Relaxed structures: Cmcm TiSi2(010) on R-3m CdCN2(01-12)

3 cells of TiSi2(010) on 2 of CdCN2(01-12), with [001] along [2-1-10]; the film is strained by −0.2% and −0.9% in the plane and +0.3% along its normal. The learned potential PET-MAD placed the film on the substrate, for up to three pairs of terminations. DFT then relaxed up to 6 Å on each side of the interface, with the rest of the substrate held and the rest of the film rigid, and the same atoms of each slab alone.

The strained slab of Cmcm TiSi2(010) alone (24 Si and 12 Ti atoms), relaxed in r2SCAN+rVV10:
36
Lattice="3.5329 0 0 0 10.5452 0 0 0 25.6" pbc="T T F"
Ti 1.77 0.522 7.08
Ti 1.77 4.037 7.08
Ti 1.77 7.552 7.08
Si 0.004 2.28 7.235
Si 0.004 5.795 7.235
Si 0.004 9.31 7.235
Si 1.77 2.28 8.996
Si 1.77 5.795 8.996
Si 1.77 9.31 8.996
Ti 0.003 0.522 9.715
Ti 0.003 4.037 9.715
Ti 0.003 7.552 9.715
Si 1.769 0.522 11.688
Si 0.002 2.279 11.699
Si 1.769 4.037 11.688
Si 0.002 5.794 11.699
Si 1.769 7.552 11.688
Si 0.002 9.309 11.699
Ti 1.768 2.279 13.683
Ti 1.768 5.794 13.683
Ti 1.768 9.309 13.683
Si 0 0.522 14.308
Si 0 4.037 14.308
Si 0 7.552 14.308
Si 1.764 0.52 15.931
Si 1.764 4.035 15.931
Si 1.764 7.55 15.931
Ti 3.531 2.277 16.418
Ti 3.531 5.792 16.418
Ti 3.531 9.307 16.418
Si 1.763 2.277 18.438
Si 1.763 5.792 18.438
Si 1.763 9.307 18.438
Si 3.53 0.524 18.454
Si 3.53 4.039 18.454
Si 3.53 7.554 18.454

The strained slab of Cmcm TiSi2(010) alone (24 Si and 12 Ti atoms), relaxed in r2SCAN+rVV10:
36
Lattice="3.5329 0 0 0 10.5452 0 0 0 25.6" pbc="T T F"
Si 1.782 2.491 6.951
Si 1.782 6.006 6.951
Si 1.782 9.521 6.952
Ti 0.015 0.734 7.442
Ti 0.015 4.248 7.442
Ti 0.015 7.764 7.442
Si 1.782 0.733 9.412
Si 0.015 2.491 9.408
Si 1.782 4.248 9.412
Si 0.015 6.006 9.408
Si 1.782 7.763 9.412
Si 0.015 9.521 9.408
Ti 1.782 2.491 11.408
Ti 1.782 6.006 11.408
Ti 1.782 9.521 11.408
Si 0.015 0.734 12.013
Si 0.015 4.249 12.013
Si 0.015 7.764 12.013
Si 1.782 0.732 13.598
Si 1.782 4.247 13.598
Si 1.782 7.762 13.598
Ti 0.017 2.489 14.17
Ti 0.017 6.004 14.17
Ti 0.017 9.519 14.17
Si 0.017 0.734 16.185
Si 1.784 2.492 16.171
Si 0.017 4.249 16.185
Si 1.784 6.007 16.171
Si 0.017 7.764 16.185
Si 1.784 9.522 16.171
Ti 1.782 0.731 18.143
Ti 1.782 4.246 18.143
Ti 1.782 7.761 18.143
Si 0.016 2.488 18.747
Si 0.016 6.003 18.747
Si 0.016 9.518 18.747

The interface (14 C, 14 Cd, 28 N, 24 Si and 12 Ti atoms), relaxed in r2SCAN+rVV10:
92
Lattice="3.5329 0 0 0 10.5452 0 0 0 44.8" pbc="T T F"
N 1.77 1.879 6.744
N 1.77 7.151 6.744
C 1.769 0.704 7.056
Cd 0.003 3.27 7.143
C 1.769 5.977 7.056
Cd 0.003 8.543 7.143
N 1.769 4.783 7.393
N 1.769 10.055 7.393
N 3.532 3.132 9.495
N 3.532 8.405 9.495
Cd 1.765 4.621 9.832
Cd 1.765 9.894 9.832
C 0 1.978 9.903
C 0 7.251 9.903
N 0.001 0.822 10.31
N 0.001 6.094 10.31
N 1.766 4.309 12.193
N 1.766 9.581 12.193
Cd 0 0.538 12.669
C 1.766 3.175 12.669
Cd 0 5.811 12.669
C 1.766 8.447 12.669
N 1.766 2.04 13.144
N 1.766 7.313 13.144
N 0 0.22 15.014
N 0 5.492 15.014
Cd 1.766 1.722 15.49
C 0 4.358 15.49
Cd 1.766 6.994 15.49
C 0 9.631 15.49
N 0 3.224 15.966
N 0 8.496 15.966
N 1.766 1.403 17.835
N 1.766 6.676 17.835
C 1.766 0.269 18.311
Cd 0 2.905 18.311
C 1.766 5.542 18.311
Cd 0 8.178 18.311
N 1.766 4.407 18.787
N 1.766 9.68 18.787
N 3.531 2.575 20.656
N 3.532 7.861 20.654
Cd 1.763 4.093 21.079
C 3.53 6.702 21.066
Cd 1.767 9.409 21.117
C 3.532 1.48 21.215
N 3.529 5.546 21.479
N 0.001 0.383 21.77
N 1.758 3.69 23.434
N 1.768 9.082 23.395
C 1.762 7.867 23.64
Cd 3.523 5.299 23.91
N 1.756 6.677 23.852
C 1.77 2.679 24.093
Cd 0.001 10.375 24.109
N 1.781 1.636 24.776
Si 1.784 1.665 26.606
Si 1.786 5.155 26.787
Si 1.784 8.597 26.844
Si 0.018 10.336 26.8
Si 0.018 3.415 26.915
Si 0.018 6.907 26.897
Ti 1.785 10.409 28.801
Ti 1.785 3.388 28.875
Ti 1.785 6.889 28.932
Si 0.018 1.625 29.41
Si 0.019 5.138 29.42
Si 0.019 8.651 29.404
Si 1.785 1.617 31.024
Si 1.785 5.138 31.039
Si 1.785 8.658 31.027
Ti 0.019 3.38 31.624
Ti 0.019 6.895 31.624
Ti 0.019 10.41 31.624
Si 0.017 1.625 33.612
Si 1.786 3.381 33.61
Si 0.017 5.14 33.612
Si 1.786 6.896 33.61
Si 0.017 8.655 33.612
Si 1.786 10.412 33.61
Ti 1.785 1.621 35.566
Ti 1.785 5.136 35.566
Ti 1.785 8.651 35.566
Si 0.018 3.378 36.257
Si 0.018 6.893 36.257
Si 0.018 10.409 36.257
Si 1.783 3.378 38.002
Si 1.783 6.894 38.002
Si 1.783 10.409 38.002
Ti 0.016 1.621 38.17
Ti 0.016 5.136 38.17
Ti 0.016 8.651 38.17

The strained slab of Cmcm TiSi2(010) alone (24 Si and 12 Ti atoms), relaxed in r2SCAN+rVV10:
36
Lattice="3.5329 0 0 0 10.5452 0 0 0 25.6" pbc="T T F"
Si 1.779 1.601 7.043
Si 1.779 5.117 7.043
Si 1.779 8.632 7.042
Si 0.013 3.358 7.065
Si 0.013 6.876 7.064
Si 0.013 10.388 7.065
Ti 1.78 3.359 9.169
Ti 1.78 6.874 9.169
Ti 1.78 10.389 9.17
Si 0.013 1.601 9.63
Si 0.013 5.117 9.63
Si 0.013 8.632 9.629
Si 1.78 1.601 11.278
Si 1.78 5.117 11.278
Si 1.78 8.632 11.278
Ti 0.013 3.359 11.912
Ti 0.013 6.874 11.912
Ti 0.013 10.389 11.912
Si 0.011 1.603 13.899
Si 1.78 3.36 13.897
Si 0.011 5.118 13.899
Si 1.78 6.875 13.897
Si 0.011 8.633 13.899
Si 1.78 10.39 13.897
Ti 1.78 1.6 15.853
Ti 1.78 5.115 15.853
Ti 1.78 8.63 15.853
Si 0.013 3.357 16.544
Si 0.013 6.872 16.544
Si 0.013 10.387 16.544
Si 1.778 3.357 18.29
Si 1.778 6.872 18.29
Si 1.778 10.387 18.29
Ti 0.011 1.599 18.457
Ti 0.011 5.114 18.457
Ti 0.011 8.63 18.457
